Relaxed structures: PtAl with Ga on 4 of 12 Al sites

The cell and atoms relaxed within their starting symmetry. The learned potential PET-MAD chose the sites of any additives.

The crystal (Al8Ga4Pt12), relaxed in r2SCAN:
24
Lattice="6.9147 -0.0003 -0.0004 -3.4576 5.99 0.0003 -0.0005 0.0001 8.474" pbc="T T T"
Al 2.801 2.37 0.437
Al -1.731 4.243 0.437
Ga 2.375 5.357 0.44
Pt 3.435 0.001 1.297
Al 0.007 2.005 1.504
Pt 4.53 2.623 2.364
Pt 1.719 3.746 2.385
Pt -2.769 5.618 2.392
Ga 5.176 0.257 3.263
Al 2.378 1.38 3.262
Al -0.648 4.37 3.261
Pt 0.01 2.016 4.126
Ga 3.463 3.978 4.318
Pt 4.122 1.599 5.23
Pt 1.035 4.585 5.234
Pt -1.708 5.767 5.208
Ga 6.275 0.377 6.099
Al 1.737 2.24 6.096
Al -1.08 3.371 6.096
Pt 3.467 3.975 6.947
Al 3.446 0 7.155
Pt 1.077 0.623 8.047
Pt 0.648 3.602 8.031
Pt 5.172 1.784 8.056
